Relaxed structures from a DFT study of a free-standing (001) film of 6 cation layers cut from monoclinic (P21/c) HfO2; with 2 H2O taken up on each face per 26 Å² cell

They can include metastable forms, forms that only their symmetry keeps from distorting, and reference structures, such as a clean host or a free molecule. Many lattices were held, and may come from another functional. Learned potentials proposed many of the starting structures, and made any amorphous part.

A film (8 H, 12 Hf and 28 O atoms), relaxed in r2SCAN+rVV10:
48
Lattice="5.0868 0 0 0 5.1829 0 0 0 31.4" pbc="T T F"
O 2.205 1.161 7.022
H 1.239 1.283 7.128
H 2.613 2.046 7.078
H 4.233 3.951 7.05
O 3.796 3.729 7.878
O 4.639 1.186 8.159
H 0.556 5.105 8.43
O 1.187 4.375 8.696
Hf 3.04 0.249 8.995
Hf 0.021 2.744 9.401
O 1.817 1.782 9.647
O 3.569 3.956 10.395
O 4.065 1.273 10.655
O 0.75 3.408 11.338
Hf 2.488 2.383 11.593
Hf 4.705 4.957 12.031
O 1.359 0.824 12.263
O 3.133 3.84 13.002
O 3.639 1.336 13.218
O 0.335 4.35 13.944
Hf 2.08 0.214 14.187
Hf 4.274 2.8 14.62
O 0.932 1.762 14.861
O 2.709 3.927 15.595
O 3.217 1.247 15.805
O 4.994 3.413 16.54
Hf 1.652 2.375 16.781
Hf 3.847 4.961 17.214
O 0.504 0.825 17.457
O 2.287 3.839 18.183
O 2.794 1.335 18.398
O 4.568 4.352 19.137
Hf 1.222 0.219 19.369
Hf 3.439 2.792 19.807
O 0.09 1.768 20.062
O 1.862 3.903 20.745
O 2.358 1.219 21.005
O 4.11 3.394 21.753
Hf 0.819 2.432 22
Hf 2.888 4.927 22.406
O 4.74 0.802 22.704
H 0.285 0.072 22.97
O 1.288 3.99 23.242
O 2.131 1.447 23.523
H 3.315 3.13 24.323
H 4.689 3.893 24.272
H 1.695 1.225 24.351
O 3.723 4.015 24.378

A film (8 H, 12 Hf and 28 O atoms), relaxed in r2SCAN+rVV10:
48
Lattice="5.0868 0 0 0 5.1829 0 0 0 31.4" pbc="T T F"
O 2.202 1.161 7.014
H 4.231 3.953 7.043
H 1.235 1.283 7.123
H 2.609 2.047 7.069
O 3.796 3.732 7.872
O 4.639 1.189 8.152
H 0.556 5.107 8.422
O 1.187 4.377 8.687
Hf 3.039 0.252 8.988
Hf 0.021 2.747 9.394
O 1.817 1.785 9.642
O 3.569 3.96 10.389
O 4.064 1.277 10.649
O 0.752 3.415 11.329
Hf 2.487 2.387 11.587
Hf 4.704 4.961 12.025
O 1.356 0.83 12.258
O 3.132 3.845 12.996
O 3.638 1.341 13.212
O 0.335 4.353 13.936
Hf 2.078 0.219 14.181
Hf 4.272 2.806 14.614
O 0.93 1.765 14.855
O 2.708 3.933 15.59
O 3.215 1.254 15.799
O 4.992 3.419 16.533
Hf 1.649 2.377 16.774
Hf 3.847 4.969 17.206
O 0.505 0.827 17.448
O 2.283 3.845 18.179
O 2.79 1.342 18.393
O 4.566 4.358 19.127
Hf 1.225 0.212 19.366
Hf 3.421 2.813 19.801
O 0.084 1.769 20.05
O 1.873 3.928 20.76
O 2.365 1.239 20.99
O 4.131 3.423 21.729
Hf 0.774 2.347 21.981
Hf 3.011 5.001 22.38
O 4.742 0.811 22.658
H 0.594 4.764 23.052
O 1.234 4.015 23.274
O 2.144 1.484 23.534
H 1.651 1.21 24.314
H 3.188 3.073 24.264
H 4.565 3.813 24.386
O 3.603 3.955 24.379

A film (8 H, 12 Hf and 28 O atoms), relaxed in r2SCAN+rVV10:
48
Lattice="5.0868 0 0 0 5.1829 0 0 0 31.4" pbc="T T F"
O 2.323 1.23 7.01
H 1.362 1.372 7.002
H 2.738 2.113 7.126
H 4.275 3.973 7.075
O 3.782 3.699 7.855
O 4.692 1.168 8.116
H 0.245 0.419 8.337
O 1.184 4.371 8.729
Hf 2.914 0.182 9.009
Hf 0.065 2.837 9.408
O 1.794 1.759 9.662
O 3.56 3.945 10.399
O 4.052 1.256 10.63
O 0.756 3.418 11.338
Hf 2.504 2.371 11.59
Hf 4.7 4.973 12.025
O 1.357 0.829 12.267
O 3.134 3.842 12.998
O 3.641 1.339 13.214
O 0.333 4.357 13.943
Hf 2.077 0.215 14.186
Hf 4.275 2.808 14.619
O 0.931 1.764 14.861
O 2.709 3.931 15.596
O 3.216 1.252 15.803
O 4.994 3.419 16.538
Hf 1.65 2.375 16.78
Hf 3.849 4.968 17.213
O 0.505 0.827 17.457
O 2.284 3.844 18.186
O 2.792 1.34 18.401
O 4.569 4.354 19.133
Hf 1.227 0.21 19.375
Hf 3.423 2.812 19.81
O 0.084 1.764 20.061
O 1.874 3.926 20.769
O 2.367 1.237 21
O 4.134 3.424 21.738
Hf 0.775 2.345 21.992
Hf 3.013 5 22.391
O 4.743 0.812 22.672
H 0.595 4.763 23.063
O 1.236 4.014 23.283
O 2.144 1.483 23.545
H 1.65 1.209 24.324
H 3.189 3.068 24.273
H 4.565 3.808 24.398
O 3.604 3.951 24.389
